Relaxed structures from a DFT study of interstitial O in a stack of monoclinic HfO2(010) between Mo(110) electrodes with 5.6 more O per nm²

They can include metastable forms and reference structures, such as a clean host or a free molecule. Learned potentials proposed many of the starting structures, and made any amorphous part.

A periodic cell (Hf56Mo75O125), relaxed in r2SCAN:
256
Lattice="10.59 0 0 -1.6816 10.0883 0 -0.1836 -0.7258 30.254" pbc="T T T"
Mo 4.986 2.486 0.048
Mo 7.869 5.638 0.011
Mo 7.573 0.497 0.1
Mo 7.642 3.083 0.088
Mo -0.192 3.831 0.123
Mo -0.056 6.459 0.067
Mo 8.132 8.35 0.055
Mo 0.207 9.112 0.112
Mo 3.759 3.437 2.135
Mo 4 6.125 2.123
Mo 4.237 8.788 2.117
Mo 0.78 0.048 2.157
Mo 3.492 0.721 2.172
Mo 6.185 1.386 2.154
Mo 8.966 2.093 2.238
Mo 1.029 2.72 2.172
Mo 6.454 4.108 2.244
Mo 9.147 4.778 2.243
Mo 1.305 5.449 2.218
Mo 6.676 6.785 2.205
Mo -1.167 7.421 2.221
Mo 1.536 8.101 2.204
Mo 6.997 9.496 2.15
Mo 7.424 0.405 4.375
Mo 10.128 1.067 4.396
Mo 2.259 1.748 4.384
Mo 4.959 2.421 4.363
Mo 7.681 3.096 4.393
Mo -0.187 3.768 4.421
Mo 2.524 4.461 4.389
Mo 5.21 5.114 4.405
Mo 7.947 5.785 4.425
Mo 0.073 6.454 4.447
Mo 2.793 7.145 4.388
Mo 5.491 7.804 4.392
Mo 8.214 8.477 4.432
Mo 0.319 9.134 4.42
Mo 3.032 9.812 4.369
Mo 6.186 1.392 6.513
Mo 6.428 4.097 6.543
Mo 3.498 0.764 6.562
Mo 8.928 2.072 6.587
Mo 1.044 2.759 6.567
Mo 3.723 3.446 6.619
Mo 9.193 4.78 6.62
Mo 1.304 5.472 6.632
Mo 6.724 6.794 6.638
Mo 4.272 8.795 6.594
Mo 6.991 9.471 6.631
Mo 0.789 0.05 6.652
Mo 4.009 6.131 6.66
Mo -1.167 7.436 6.698
Mo 1.585 8.168 6.653
Mo 7.336 0.379 8.696
Mo 5.014 2.446 8.658
Mo 7.65 2.956 8.718
Mo 7.858 5.604 8.712
Mo 0.315 9.193 8.717
Mo 4.755 -0.176 8.832
Mo 10.191 1.251 8.78
Mo 2.242 1.722 8.796
Mo -0.17 3.912 8.848
Mo 2.395 4.301 8.828
Mo 5.306 5.075 8.831
Mo 0.158 6.53 8.945
Mo 2.819 7.214 8.858
Mo 5.609 7.785 8.875
Mo 8.072 8.6 8.975
O 3.551 5.417 10.027
O -0.809 8.05 10.136
O 9.432 5.441 10.18
O 9.981 0.053 10.351
O -0.231 2.63 10.511
O 2.409 2.892 10.53
O 4.287 7.683 10.526
O 2.161 0.232 10.585
O 6.54 5.279 10.594
O 1.478 7.175 10.598
O 6.917 7.911 10.601
O 4.843 -0.05 10.711
O 7.347 0.273 10.743
O 5.032 2.808 10.652
O 7.777 2.915 10.686
Hf 3.72 1.402 11.488
Hf 8.892 1.375 11.509
Hf 8.056 6.408 11.542
Hf 2.963 6.444 11.737
Hf 0.257 8.72 11.938
Hf 1.003 3.432 11.985
Hf 6.334 3.612 11.986
Hf 5.46 8.773 11.98
O 2.615 4.693 12.617
O 3.447 -0.259 12.826
O 8.758 -0.255 12.819
O 7.952 4.803 12.752
O -1.2 7.37 12.866
O -0.394 2.249 13.052
O 2.243 2.23 13.093
O 4.899 2.297 13.111
O 1.469 7.335 13.131
O 6.722 7.312 13.093
O 4.086 7.421 13.113
O 7.55 2.302 13.153
O 0.886 -0.298 13.343
O 0.059 4.753 13.298
O 5.272 4.833 13.31
O 6.178 -0.245 13.456
Hf 3.669 3.674 14.109
Hf 8.976 3.671 14.108
Hf 8.132 8.715 14.079
Hf 2.821 8.789 14.175
Hf 0.158 6.426 14.526
Hf 0.98 1.358 14.577
Hf 6.276 1.435 14.597
Hf 5.448 6.464 14.568
O 3.703 5.407 15.223
O 9.034 5.392 15.229
O 9.886 0.316 15.284
O 4.584 0.368 15.342
O 2.411 2.787 15.603
O 7.72 2.812 15.638
O -1.044 7.822 15.627
O 1.584 7.844 15.645
O 6.885 7.846 15.614
O -0.225 2.794 15.665
O 5.049 2.847 15.698
O 4.241 7.836 15.715
O 1.928 0.333 16.041
O 1.079 5.385 16
O 6.376 5.388 16.021
O 7.222 0.358 16.061
Hf 3.631 1.434 16.747
Hf 8.942 1.408 16.713
Hf 2.809 6.461 16.714
Hf 8.106 6.46 16.693
Hf 1.051 3.669 17.137
Hf 0.218 8.695 17.143
Hf 6.354 3.676 17.157
Hf 5.518 8.717 17.157
O 8.925 -0.314 17.843
O 2.791 4.718 17.809
O 8.089 4.732 17.815
O 3.609 -0.313 17.857
O -0.371 2.286 18.193
O 4.922 2.286 18.214
O -1.212 7.334 18.174
O 4.076 7.328 18.218
O 2.264 2.293 18.28
O 7.57 2.287 18.28
O 1.434 7.316 18.278
O 6.732 7.322 18.269
O 0.987 -0.322 18.646
O 0.148 4.728 18.634
O 5.439 4.732 18.65
O 6.278 -0.323 18.656
Hf 3.701 3.69 19.311
Hf 8.997 3.68 19.295
Hf 2.856 8.722 19.308
Hf 8.16 8.718 19.3
Hf 0.991 1.406 19.74
Hf 6.293 1.414 19.745
Hf 0.156 6.452 19.745
Hf 5.442 6.471 19.74
O 4.559 0.36 20.432
O 9.851 0.363 20.416
O 3.701 5.419 20.411
O 8.997 5.421 20.393
O 2.429 2.802 20.797
O 7.721 2.813 20.781
O 1.582 7.857 20.793
O 6.872 7.865 20.784
O -0.222 2.81 20.858
O 5.071 2.809 20.864
O -1.061 7.849 20.865
O 4.228 7.847 20.897
O 7.208 0.37 21.245
O 1.066 5.409 21.24
O 6.353 5.423 21.236
O 1.909 0.369 21.251
Hf 3.648 1.414 21.9
Hf 8.945 1.429 21.894
Hf 2.8 6.473 21.915
Hf 8.091 6.477 21.888
Hf 1.07 3.655 22.327
Hf 6.357 3.684 22.314
Hf 0.228 8.714 22.334
Hf 5.508 8.723 22.345
O 3.636 -0.305 23.046
O 8.936 -0.299 23.024
O 2.806 4.727 22.999
O 8.099 4.737 22.967
O -0.349 2.27 23.377
O 4.926 2.284 23.373
O 7.578 2.293 23.421
O -1.211 7.348 23.384
O 1.434 7.33 23.432
O 4.07 7.343 23.436
O 6.724 7.333 23.437
O 2.288 2.284 23.483
O 6.264 -0.306 23.825
O 0.165 4.725 23.808
O 5.448 4.725 23.828
O 1.03 -0.315 23.858
Hf 9.005 3.694 24.448
Hf 3.703 3.679 24.476
Hf 2.873 8.764 24.528
Hf 8.186 8.752 24.468
Hf 6.277 1.448 24.906
Hf 0.169 6.436 24.902
Hf 5.459 6.45 24.931
Hf 1.034 1.395 24.984
O 3.735 5.361 25.635
O 9.011 5.425 25.569
O 9.959 0.316 25.694
O 4.616 0.361 25.738
O 7.688 2.873 25.892
O 1.606 7.801 25.921
O 6.937 7.868 25.912
O -0.261 2.812 25.984
O 5.085 2.824 26.013
O 2.384 2.877 26.001
O -1.014 7.85 26.091
O 4.261 7.773 26.189
O 7.302 0.34 26.267
O 1.034 5.412 26.437
O 6.404 5.477 26.42
O 2.096 0.362 26.475
Hf 8.888 1.519 27.036
Hf 3.692 1.667 27.147
Hf 2.793 6.369 27.121
Hf 8.164 6.501 27.117
Hf 0.31 8.651 27.426
Hf 5.692 8.76 27.371
Hf 6.425 3.74 27.512
Hf 0.888 3.612 27.571
O 8.089 4.835 28.23
O 7.402 2.189 28.326
O 8.711 -0.09 28.393
O -0.446 2.233 28.489
O 2.177 2.345 28.52
O 4.733 3.059 28.506
O 2.157 4.941 28.534
O 6.815 7.388 28.488
O 1.981 7.804 28.451
O -0.879 7.205 28.66
O 3.949 0.482 28.842
O 4.226 6.068 28.835
O 1.115 -0.275 28.928
O 4.509 8.792 29.035
Mo 9.938 0.38 30.071
Mo 2.143 1.005 30.199
Mo 2.188 3.666 30.228
Mo 5.026 4.465 30.17
Mo 2.487 6.345 30.168
Mo 5.406 7.07 30.176
Mo 2.679 9.003 30.19

A periodic cell (Hf56Mo75O125), relaxed in r2SCAN:
256
Lattice="10.59 0 0 -1.6816 10.0883 0 -0.1836 -0.7258 30.254" pbc="T T T"
Mo 4.955 2.463 0.036
Mo 7.85 5.623 -0.002
Mo 8.1 8.325 0.048
Mo 7.55 0.474 0.087
Mo 7.616 3.065 0.078
Mo -0.234 3.816 0.107
Mo -0.081 6.434 0.055
Mo 0.176 9.096 0.1
Mo 0.75 0.018 2.147
Mo 6.156 1.366 2.134
Mo 3.729 3.413 2.124
Mo 3.978 6.098 2.105
Mo 4.21 8.763 2.098
Mo 6.967 9.471 2.134
Mo 3.459 0.695 2.15
Mo 8.942 2.069 2.225
Mo 1.007 2.693 2.159
Mo 6.429 4.079 2.225
Mo 9.114 4.747 2.232
Mo 1.274 5.417 2.197
Mo 6.646 6.755 2.194
Mo -1.201 7.391 2.205
Mo 1.509 8.076 2.188
Mo 3.008 9.792 4.336
Mo 7.404 0.386 4.359
Mo 10.089 1.047 4.38
Mo 2.229 1.726 4.363
Mo 4.928 2.387 4.352
Mo 7.638 3.066 4.379
Mo -0.216 3.733 4.414
Mo 2.499 4.435 4.368
Mo 5.171 5.078 4.397
Mo 7.904 5.751 4.412
Mo 0.025 6.413 4.406
Mo 2.74 7.106 4.365
Mo 5.46 7.773 4.368
Mo 8.171 8.441 4.416
Mo 0.273 9.106 4.392
Mo 3.455 0.693 6.547
Mo 6.176 1.346 6.53
Mo 1.048 2.73 6.542
Mo 6.39 4.058 6.525
Mo 4.234 8.752 6.517
Mo 0.759 0.009 6.64
Mo 8.909 2.026 6.61
Mo 3.698 3.391 6.649
Mo 9.155 4.734 6.584
Mo 1.256 5.428 6.638
Mo 6.648 6.748 6.644
Mo 1.488 8.082 6.555
Mo 6.953 9.432 6.59
Mo 3.974 6.098 6.654
Mo -1.237 7.382 6.671
Mo 2.905 9.708 8.524
Mo 10.235 1.271 8.741
Mo 5.046 2.428 8.723
Mo 7.583 2.962 8.668
Mo 7.82 5.569 8.699
Mo 7.328 0.305 8.783
Mo -0.26 3.833 8.804
Mo 2.412 4.327 8.782
Mo 5.376 7.892 8.833
Mo 0.118 9.076 8.751
Mo 2.237 1.673 8.894
Mo 5.224 5.02 8.856
Mo 0.092 6.459 8.901
Mo 2.643 7.213 8.862
Mo 7.946 8.461 8.89
O 4.017 0.983 9.883
O 9.168 0.155 10.001
O 3.526 5.505 10.045
O 9.427 5.356 10.149
O -1.082 7.983 10.32
O 1.697 0.161 10.426
O 2.287 3.06 10.399
O -0.244 2.536 10.565
O 6.593 5.362 10.578
O 4.092 7.9 10.612
O 6.79 7.894 10.562
O 7.779 2.915 10.664
O 1.329 7.121 10.656
O 5.146 2.929 10.77
O 6.842 0.401 10.984
Hf 8.19 6.534 11.437
Hf 5.001 1.017 11.641
Hf 8.841 1.485 11.594
Hf 2.913 6.515 11.747
Hf 0.243 8.783 11.854
Hf 1.099 3.397 11.994
Hf 6.442 3.843 11.994
Hf 5.538 8.656 12.006
O 2.037 9.714 12.425
O 2.683 4.735 12.611
O 8.829 -0.272 12.728
O 8.116 4.89 12.692
O -1.141 7.408 12.914
O -0.392 2.255 13.064
O 6.794 7.325 13.125
O 4.153 7.45 13.14
O 2.246 2.318 13.208
O 4.998 2.345 13.188
O 7.587 2.382 13.164
O 1.516 7.397 13.184
O 6.13 -0.112 13.341
O 0.15 4.762 13.341
O 1.027 -0.271 13.393
O 5.339 4.872 13.379
Hf 3.676 3.701 14.1
Hf 9.044 3.741 14.111
Hf 8.202 8.739 14.1
Hf 2.848 8.793 14.182
Hf 0.191 6.468 14.527
Hf 1.019 1.413 14.604
Hf 5.486 6.493 14.611
Hf 6.323 1.521 14.665
O 3.723 5.447 15.234
O 9.058 5.439 15.239
O 4.553 0.425 15.262
O 9.883 0.359 15.254
O 7.759 2.849 15.649
O -1.021 7.869 15.646
O 6.918 7.883 15.623
O -0.194 2.835 15.681
O 2.461 2.839 15.658
O 5.096 2.87 15.738
O 1.611 7.894 15.657
O 4.25 7.91 15.694
O 1.094 5.433 16.032
O 1.932 0.384 16.085
O 7.232 0.377 16.063
O 6.398 5.428 16.064
Hf 8.976 1.441 16.724
Hf 2.825 6.486 16.729
Hf 8.138 6.494 16.717
Hf 3.658 1.464 16.766
Hf 1.085 3.704 17.156
Hf 6.386 3.712 17.197
Hf 0.244 8.73 17.163
Hf 5.547 8.743 17.177
O 3.655 -0.293 17.848
O 8.957 -0.291 17.837
O 2.819 4.754 17.83
O 8.126 4.759 17.829
O -0.341 2.308 18.198
O 4.948 2.311 18.233
O -1.183 7.36 18.186
O 4.11 7.354 18.208
O 2.296 2.317 18.298
O 7.599 2.306 18.284
O 1.46 7.346 18.29
O 6.76 7.349 18.28
O 1.018 -0.301 18.666
O 6.31 -0.3 18.665
O 0.176 4.749 18.654
O 5.465 4.756 18.671
Hf 3.721 3.709 19.334
Hf 9.027 3.7 19.315
Hf 2.882 8.74 19.322
Hf 8.184 8.742 19.318
Hf 1.014 1.431 19.755
Hf 6.314 1.437 19.759
Hf 0.178 6.476 19.76
Hf 5.464 6.496 19.757
O 4.575 0.38 20.432
O 9.865 0.387 20.418
O 3.721 5.444 20.42
O 9.017 5.441 20.403
O 2.446 2.82 20.807
O 7.737 2.83 20.783
O 1.599 7.876 20.798
O 6.89 7.884 20.788
O -0.206 2.829 20.863
O 5.086 2.827 20.871
O -1.048 7.87 20.87
O 4.243 7.87 20.894
O 1.08 5.426 21.247
O 6.368 5.441 21.24
O 1.921 0.385 21.258
O 7.22 0.385 21.251
Hf 3.659 1.425 21.911
Hf 8.955 1.443 21.905
Hf 2.811 6.487 21.926
Hf 8.104 6.492 21.898
Hf 1.081 3.671 22.34
Hf 6.367 3.7 22.325
Hf 0.239 8.73 22.346
Hf 5.518 8.739 22.355
O 3.645 -0.296 23.049
O 8.944 -0.288 23.027
O 2.813 4.739 23.003
O 8.107 4.749 22.97
O -0.341 2.281 23.378
O 4.934 2.293 23.374
O 7.585 2.303 23.419
O 1.442 7.34 23.434
O 6.733 7.344 23.437
O -1.202 7.358 23.385
O 4.079 7.353 23.431
O 2.295 2.292 23.482
O 6.265 -0.295 23.82
O 0.168 4.735 23.808
O 5.451 4.734 23.824
O 1.033 -0.304 23.857
Hf 3.706 3.682 24.483
Hf 9.009 3.701 24.455
Hf 2.879 8.766 24.538
Hf 8.192 8.756 24.477
Hf 6.276 1.454 24.907
Hf 0.171 6.444 24.908
Hf 5.462 6.455 24.933
Hf 1.036 1.403 24.99
O 3.737 5.365 25.631
O 9.013 5.43 25.569
O 9.96 0.319 25.694
O 4.616 0.365 25.734
O 7.683 2.875 25.886
O 1.603 7.804 25.919
O 6.935 7.869 25.91
O -0.268 2.814 25.98
O 5.08 2.827 26.006
O 2.38 2.878 25.994
O -1.017 7.856 26.084
O 4.254 7.777 26.175
O 7.301 0.334 26.253
O 1.033 5.407 26.431
O 6.403 5.473 26.41
O 2.091 0.36 26.47
Hf 8.876 1.515 27.031
Hf 3.683 1.664 27.148
Hf 2.786 6.359 27.121
Hf 8.162 6.501 27.12
Hf 0.305 8.652 27.431
Hf 5.681 8.757 27.368
Hf 6.414 3.739 27.51
Hf 0.87 3.61 27.578
O 8.079 4.825 28.22
O 7.38 2.177 28.31
O 8.692 -0.097 28.388
O 1.969 7.785 28.442
O -0.464 2.225 28.48
O 2.158 2.332 28.511
O 4.718 3.045 28.495
O 2.14 4.929 28.53
O 6.794 7.374 28.477
O -0.893 7.193 28.639
O 3.933 0.459 28.82
O 4.209 6.049 28.816
O 1.081 -0.286 28.919
O 4.485 8.775 29.02
Mo 9.911 0.36 30.071
Mo 2.106 0.989 30.198
Mo 2.172 3.648 30.227
Mo 4.999 4.442 30.158
Mo 2.469 6.325 30.161
Mo 5.377 7.053 30.165
Mo 2.65 8.981 30.176
